Relaxed structures from a DFT study of these cases:
- an O vacancy near the interface of amorphous Al2O3 on amorphous InGaZnO4
- an O vacancy with added 2 H near the interface of amorphous Al2O3 on amorphous InGaZnO4

They can include metastable forms and reference structures, such as a clean host or a free molecule. Learned potentials proposed many of the starting structures, and made any amorphous part.

A periodic cell (Al52Ga20H2In20O157Zn20, charge +3, net moment 1 μB), relaxed in HSE06:
271
Lattice="11 0 0 0 11 0 0 0 25.6374" pbc="T T T"
O 7.557 9.47 0.222
O 0.236 9.909 0.226
Ga 8.291 3.75 0.288
In 2.582 3.959 0.491
O 5.66 7.201 0.612
Zn 6.913 0.237 0.662
Zn 3.519 0.552 0.657
Ga 5.678 5.322 1.042
In 9.387 9.076 1.026
O 8.981 5.318 1.06
In 10.946 6.135 1.124
In 3.558 7.525 1.065
O 1.379 7.718 1.121
O 5.837 3.236 1.164
O 3.828 5.398 1.322
O 9.071 2.675 1.6
Zn 10.979 2.901 1.602
O 3.303 9.851 1.621
O 0.388 0.966 1.718
O 3.065 2.211 1.65
Zn 1.428 9.655 1.811
O 0.912 4.485 2.184
O 5.801 0.292 2.355
Ga 5.749 2.121 2.546
O 9.639 7.545 2.5
O 8.762 10.586 2.459
O 6.373 5.606 2.828
Zn 8.431 5.822 2.886
Ga 10.33 0.313 3.041
O 4.278 7.747 3.071
Ga 2.825 2.033 3.44
Zn 8.799 2.884 3.479
O 0.373 9.75 3.482
In 4.224 9.923 3.49
O 1.042 6.736 3.726
O 7.103 2.093 3.818
O 4.575 2.704 3.882
Zn 4.955 4.721 3.897
Ga 10.722 7.998 3.924
Ga 1.349 4.903 3.954
In 7.33 10.94 4.085
O 9.307 4.552 4.244
Zn 2.857 7.153 4.242
In 5.997 7.38 4.24
O 2.898 0.407 4.253
O 1.652 3.046 4.379
O 10.091 1.473 4.457
O 5.958 9.451 4.503
O 3.201 5.225 4.573
O 7.883 6.946 4.925
Zn 1.542 10.198 5.028
O 2.915 8.858 5.124
Ga 5.738 2.48 5.454
O 6.139 4.297 5.481
O 8.674 10.084 5.458
Zn 0.094 3.003 5.575
O 10.605 8.161 5.727
O 0.848 4.929 5.907
In 8.206 5.067 5.878
O 6.714 1.05 6.03
O 5.077 6.893 6.108
In 9.733 0.533 6.396
In 2.795 4.077 6.359
In 8.616 8.236 6.475
O 4.195 2.395 6.601
Zn 0.258 6.582 6.677
O 0.765 10.768 6.739
In 3.876 8.346 6.875
Zn 2.816 0.979 6.996
O 9.751 2.606 6.986
O 1.538 2.548 7.184
Zn 5.602 5.41 7.301
O 9.347 6.346 7.323
O 4.192 10.45 7.253
O 1.704 7.74 7.62
In 6.397 10.831 7.614
O 7.405 4.465 7.713
O 7.103 8.854 7.778
Ga 0.827 9.36 7.94
O 8.472 0.469 8.139
O 3.977 4.543 8.052
In 8.017 2.573 8.314
Ga 4.41 2.742 8.568
In 0.139 2.942 8.642
O 6.081 1.943 8.766
O 10.194 9.116 8.79
Zn 8.472 5.598 8.948
O 4.216 8.358 8.966
O 3.353 1.202 9.114
Ga 3.907 10.268 9.132
O 6.011 6.141 9.261
O 2.02 9.842 9.355
Zn 2.312 7.653 9.523
O 9.341 3.774 9.565
In 6.319 8.185 9.574
O 10.96 1.206 9.739
O 5.725 10.36 9.741
In 9.417 10.887 9.932
Zn 1.716 0.599 10.128
O 1.399 3.917 10.133
Ga 4.758 5.336 10.307
O 8.416 7.092 10.258
Ga 10.074 7.956 10.282
O 4.384 3.517 10.407
Zn 6.176 1.14 10.571
O 0.638 7.071 10.583
O 8.117 1.329 10.731
H 0.661 4.095 10.739
O 3.32 6.512 10.737
Ga 2.812 3.17 11.293
O 9.824 9.44 11.436
In 8.899 3.004 11.532
O 2.059 1.572 11.762
H 0.381 2.788 12.014
O 5.482 5.915 12.021
Zn 7.578 6.389 11.983
Ga 4.362 7.546 12.001
O 5.992 8.484 12.03
O 3.459 9.326 11.95
In 1.658 6.095 12.133
O 5.289 1.188 12.262
O 10.77 3.473 12.31
O 8.17 4.635 12.458
Zn 5.051 10.312 12.506
O 2.788 4.384 12.634
Ga 1.035 1.078 13.215
Ga 9.832 8.923 13.21
O 8.354 7.762 13.298
Zn 4.49 4.832 13.433
O 3.167 7.191 13.398
Ga 2.33 9.022 13.392
O 0.577 8.168 13.505
Ga 6.063 1.94 13.71
O 7.946 2.114 13.678
O 0.367 5.594 13.684
Ga 6.76 8.443 13.877
O 5.986 3.749 13.99
O 1.666 10.637 14.014
Al 7.808 4.073 14.094
O 6.299 10.191 14.147
Al 0.05 3.954 14.201
O 1.005 2.472 14.336
O 9.587 9.963 14.691
Al 0.547 6.912 14.817
O 9.427 3.738 14.916
In 9.294 1.049 14.966
O 7.493 5.577 15.061
O 3.194 9.102 15.102
O 5.724 7.574 15.237
O 4.179 5.637 15.332
O 5.394 1.442 15.4
Al 3.679 7.412 15.386
O 2.005 6.677 15.704
O 3.109 3.349 15.838
O 10.176 7.22 15.814
Al 2.083 10.328 15.786
Al 6.193 10.905 15.76
Al 5.871 5.674 15.862
O 0.704 4.232 16.023
Al 1.441 2.478 16.123
Al 2.497 4.983 16.111
Al 8.567 6.5 16.193
Al 9.851 8.983 16.248
O 7.834 0.276 16.303
O 2.283 0.958 16.323
O 8.146 8.299 16.336
Al 4.633 2.727 16.445
O 0.552 9.59 16.391
O 10.566 1.857 16.503
Al 9.799 3.527 16.74
O 5.775 4.085 16.791
O 5.506 9.712 16.828
Al 6.511 8.217 16.973
O 8.918 5.08 17.233
O 8.083 2.746 17.284
O 3.962 7.59 17.323
O 6.732 6.393 17.352
Al 7.29 4.253 17.677
O 2.758 10.098 17.654
Al 7.889 1.109 17.866
O 2.521 5.17 17.87
Al 4.205 9.235 17.908
O 4.313 1.908 17.95
O 1.556 2.563 18.061
Al 1.016 9.548 18.111
Al 2.655 1.033 18.171
Al 2.736 6.822 18.393
O 10.337 3.477 18.523
O 10.16 9.072 18.458
O 1.378 7.91 18.578
O 6.466 0.486 18.674
Al 10.907 1.755 18.674
Al 1.167 4.271 18.693
O 6.725 8.463 18.74
O 0.906 0.179 18.817
O 9.349 0.772 18.771
O 0.122 5.71 18.878
Al 9.461 5.025 19.231
Al 7.207 6.757 19.187
O 8.95 6.818 19.291
Al 10.702 7.394 19.265
O 7.463 4.727 19.358
Al 5.109 1.469 19.51
O 4.543 9.3 19.664
Al 9.475 10.248 19.653
Al 6.368 9.926 19.844
O 3.348 0.829 19.887
O 3.46 6.702 19.989
O 0.47 1.888 20.443
O 1.878 4.222 20.373
O 5.943 6.358 20.363
O 5.984 2.774 20.46
O 7.997 10.138 20.513
Al 0.979 0.17 20.722
Al 6.135 4.593 20.821
Al 4.849 7.726 20.792
O 2.05 9.724 20.827
O 5.567 0.319 20.907
O 9.764 4.701 20.95
O 0.098 7.451 20.987
Al 3.743 10.412 20.983
Al 2.944 5.449 21.109
O 10.459 10.318 21.057
Al 1.288 2.975 21.5
O 6.21 8.758 21.463
O 4.372 4.538 21.657
Al 6.6 1.643 21.831
Al 0.049 5.768 21.828
Al 1.645 8.157 21.777
O 3.605 8.276 22.008
O 8.255 2.339 22.247
O 1.814 6.28 22.171
Al 7.589 9.607 22.156
O 7.177 4.843 22.312
Al 8.861 4.191 22.402
O 0.986 0.449 22.52
O 2.675 2.435 22.515
O 0.428 3.972 22.636
O 3.849 10.925 22.767
Al 4.132 3.332 22.93
Al 10.596 10.224 22.865
O 6.997 0.101 23.013
O 9.061 9.068 22.989
O 5.591 2.355 23.134
O 9.773 5.928 23.09
Al 2.446 0.833 23.31
O 0.756 8.846 23.267
O 5.027 6.478 23.543
Al 4.139 7.94 23.638
Al 6.565 5.77 23.701
Al 5.344 10.859 23.734
Al 9.273 7.452 23.761
Al 8.69 1.715 23.863
O 9.985 0.525 24.165
O 9.304 3.536 24.197
O 7.572 7.171 24.184
O 5.359 9.15 24.234
Al 0.091 3.923 24.328
O 4.058 3.474 24.688
O 2.824 8.067 24.77
O 2.115 0.516 24.962
Al 5.708 2.643 25.024
Al 1.032 8.398 25.005
O 6.678 4.625 25.094
O 5.187 0.813 25.239
O 7.493 1.961 25.174
O 1.002 5.121 25.214
O 10.265 7.655 25.219
Al 6.543 8.23 25.177
O 0.564 2.563 25.329
Al 0.411 0.74 25.484

A periodic cell (Al52Ga20H2In20O157Zn20, charge +2), relaxed in HSE06:
271
Lattice="11 0 0 0 11 0 0 0 25.6374" pbc="T T T"
O 7.574 9.471 0.222
O 0.261 9.915 0.228
Ga 8.311 3.762 0.292
In 2.599 3.966 0.483
O 5.692 7.199 0.622
Zn 6.929 0.238 0.667
Zn 3.537 0.569 0.671
Ga 5.692 5.32 1.048
In 9.406 9.088 1.032
O 8.997 5.335 1.063
In 10.965 6.145 1.147
In 3.583 7.532 1.054
O 1.4 7.723 1.122
O 5.84 3.239 1.164
O 3.842 5.406 1.308
O 3.054 2.232 1.648
O 9.087 2.693 1.606
Zn 10.996 2.904 1.604
O 3.33 9.842 1.595
O 0.396 0.971 1.722
Zn 1.453 9.663 1.816
O 0.919 4.484 2.204
O 5.818 0.308 2.349
O 9.646 7.559 2.512
O 8.781 10.598 2.462
Ga 5.792 2.136 2.56
O 6.382 5.599 2.84
Zn 8.44 5.83 2.892
Ga 10.345 0.324 3.058
O 4.292 7.739 3.062
Ga 2.83 2.056 3.442
Zn 8.84 2.897 3.497
O 0.388 9.758 3.482
In 4.256 9.92 3.466
O 1.037 6.742 3.72
O 7.143 2.107 3.818
O 4.588 2.709 3.876
Zn 4.963 4.724 3.919
Ga 10.729 8.013 3.94
Ga 1.341 4.902 3.973
In 7.347 10.951 4.097
O 2.912 0.399 4.169
O 9.303 4.582 4.25
Zn 2.858 7.159 4.224
In 6.006 7.374 4.249
O 1.664 3.041 4.43
O 10.118 1.495 4.468
O 5.991 9.438 4.465
O 3.2 5.231 4.571
O 7.887 6.957 4.96
Zn 1.587 10.225 5.003
O 2.938 8.866 5.1
Ga 5.691 2.469 5.478
O 6.123 4.281 5.506
O 8.711 10.111 5.467
Zn 0.13 3.027 5.694
O 10.616 8.184 5.743
O 0.849 4.956 5.903
In 8.208 5.071 5.895
O 6.615 0.986 5.966
O 5.069 6.887 6.108
In 9.758 0.574 6.413
In 2.796 4.105 6.377
In 8.624 8.267 6.507
O 4.133 2.385 6.603
Zn 0.252 6.593 6.692
O 0.828 10.815 6.72
In 3.867 8.343 6.874
Zn 2.722 0.998 7.085
O 9.773 2.619 7.059
O 1.518 2.652 7.303
Zn 5.608 5.417 7.32
O 9.352 6.358 7.341
O 4.162 10.439 7.258
O 1.722 7.746 7.582
In 6.36 10.835 7.611
O 7.412 4.455 7.721
O 7.075 8.856 7.784
Ga 0.824 9.356 7.875
O 8.436 0.465 8.098
O 3.98 4.548 8.064
In 8.04 2.574 8.379
Ga 4.386 2.735 8.569
O 6.065 1.932 8.707
O 10.158 9.125 8.675
In 0.188 3.06 8.84
Zn 8.457 5.591 8.955
O 4.198 8.351 8.978
O 3.326 1.185 9.109
Ga 3.886 10.258 9.136
O 5.975 6.13 9.254
O 1.984 9.822 9.321
Zn 2.292 7.7 9.529
O 9.321 3.814 9.62
In 6.295 8.178 9.592
O 10.954 1.182 9.691
O 5.699 10.369 9.741
In 9.392 10.899 9.877
Zn 1.682 0.554 10.145
O 8.359 7.111 10.219
Ga 10.023 7.953 10.164
Ga 4.718 5.3 10.29
O 4.389 3.468 10.395
O 1.347 3.888 10.427
O 0.565 7.037 10.414
Zn 6.137 1.161 10.54
O 8.086 1.38 10.627
O 3.257 6.466 10.713
Ga 2.829 3.045 11.329
O 9.787 9.426 11.331
In 8.878 2.978 11.575
H 0.342 3.427 11.617
In 1.493 5.671 11.712
O 2.175 1.4 11.78
Zn 7.524 6.371 11.949
O 3.403 9.315 11.89
O 5.454 5.907 11.984
Ga 4.288 7.515 11.989
O 5.932 8.475 11.981
O 5.282 1.185 12.242
O 10.738 3.214 12.376
O 8.146 4.641 12.447
Zn 4.98 10.311 12.458
O 2.849 4.304 12.639
H 10.377 0.782 12.994
Ga 0.978 1.121 13.146
Ga 9.813 8.898 13.102
O 8.31 7.769 13.226
Zn 4.478 4.857 13.444
O 0.545 8.168 13.402
Ga 2.298 9.019 13.365
O 0.412 5.5 13.503
O 3.239 7.24 13.458
O 7.93 2.102 13.641
Ga 6.039 1.945 13.693
Ga 6.71 8.442 13.81
O 5.981 3.749 13.982
O 1.596 10.639 13.984
Al 0.068 3.892 14.139
Al 7.796 4.071 14.081
O 6.257 10.189 14.108
O 1.065 2.452 14.341
Al 0.588 6.838 14.608
O 9.544 9.939 14.585
In 9.293 1.033 14.916
O 9.431 3.723 14.872
O 7.49 5.563 15.059
O 3.152 9.123 15.11
O 5.768 7.583 15.234
O 4.186 5.644 15.344
Al 3.647 7.416 15.322
O 5.388 1.443 15.388
O 1.97 6.65 15.628
O 10.191 7.171 15.598
Al 2.022 10.339 15.741
Al 6.178 10.898 15.726
O 3.115 3.353 15.851
Al 5.87 5.692 15.874
O 0.687 4.222 15.992
Al 9.875 8.926 16.036
Al 1.458 2.47 16.1
Al 2.486 4.986 16.084
Al 8.621 6.47 16.124
O 7.827 0.27 16.26
O 2.279 0.944 16.325
O 10.554 1.838 16.45
Al 4.639 2.731 16.444
O 8.224 8.255 16.363
O 0.488 9.601 16.4
Al 9.827 3.524 16.7
O 5.786 4.084 16.79
O 5.526 9.704 16.82
Al 6.558 8.218 16.957
O 8.946 5.086 17.206
O 8.098 2.745 17.251
O 3.944 7.585 17.288
O 6.728 6.392 17.361
Al 7.315 4.257 17.652
O 2.733 10.088 17.664
Al 7.908 1.103 17.829
O 2.506 5.173 17.846
O 4.316 1.896 17.942
Al 4.19 9.228 17.865
O 1.552 2.555 18.05
Al 0.985 9.534 18.125
Al 2.651 1.01 18.161
Al 2.744 6.818 18.373
O 10.342 3.472 18.502
O 1.388 7.893 18.572
O 10.22 9.06 18.615
O 6.488 0.492 18.66
Al 10.916 1.754 18.683
Al 1.175 4.267 18.686
O 6.765 8.471 18.729
O 0.909 0.183 18.831
O 9.357 0.772 18.763
O 0.134 5.702 18.916
Al 9.474 5.012 19.24
Al 7.228 6.76 19.17
O 7.487 4.704 19.344
O 8.964 6.795 19.32
Al 10.713 7.397 19.301
Al 5.121 1.464 19.495
O 4.557 9.293 19.634
Al 9.489 10.267 19.685
Al 6.384 9.928 19.821
O 3.354 0.825 19.884
O 3.484 6.692 19.966
O 5.966 6.353 20.347
O 1.909 4.212 20.363
O 0.482 1.899 20.451
O 5.994 2.766 20.459
O 7.998 10.158 20.523
Al 0.99 0.177 20.734
Al 6.158 4.589 20.804
Al 4.865 7.725 20.76
O 2.056 9.723 20.841
O 5.573 0.312 20.893
O 9.784 4.678 20.962
O 0.111 7.443 21.024
Al 3.756 10.406 20.968
Al 2.968 5.447 21.093
O 10.453 10.371 21.101
Al 1.317 2.976 21.501
O 6.222 8.751 21.451
O 4.396 4.544 21.651
Al 6.609 1.632 21.826
Al 0.072 5.756 21.836
Al 1.659 8.154 21.785
O 3.627 8.263 21.995
O 1.845 6.273 22.167
Al 7.597 9.602 22.152
O 8.264 2.331 22.252
O 7.191 4.841 22.308
Al 8.867 4.18 22.402
O 1.011 0.46 22.536
O 2.708 2.434 22.511
O 0.471 3.978 22.645
O 3.867 10.915 22.764
Al 4.158 3.339 22.923
Al 10.611 10.236 22.884
O 6.999 0.093 23.011
O 9.069 9.067 22.996
O 5.612 2.357 23.134
O 9.798 5.921 23.103
Al 2.476 0.837 23.314
O 0.771 8.852 23.276
O 5.043 6.465 23.564
Al 4.157 7.93 23.627
Al 6.584 5.766 23.701
Al 5.355 10.848 23.737
Al 9.294 7.451 23.763
Al 8.703 1.717 23.87
O 9.998 0.529 24.179
O 9.32 3.535 24.195
O 7.591 7.166 24.182
O 5.375 9.138 24.234
Al 0.104 3.935 24.33
O 4.078 3.478 24.683
O 2.84 8.06 24.759
O 2.139 0.531 24.969
Al 5.724 2.641 25.024
Al 1.049 8.4 25.01
O 6.702 4.623 25.097
O 5.199 0.812 25.237
O 7.508 1.96 25.18
O 1.011 5.128 25.23
O 10.28 7.662 25.226
Al 6.565 8.225 25.177
O 0.576 2.572 25.33
Al 0.432 0.748 25.489
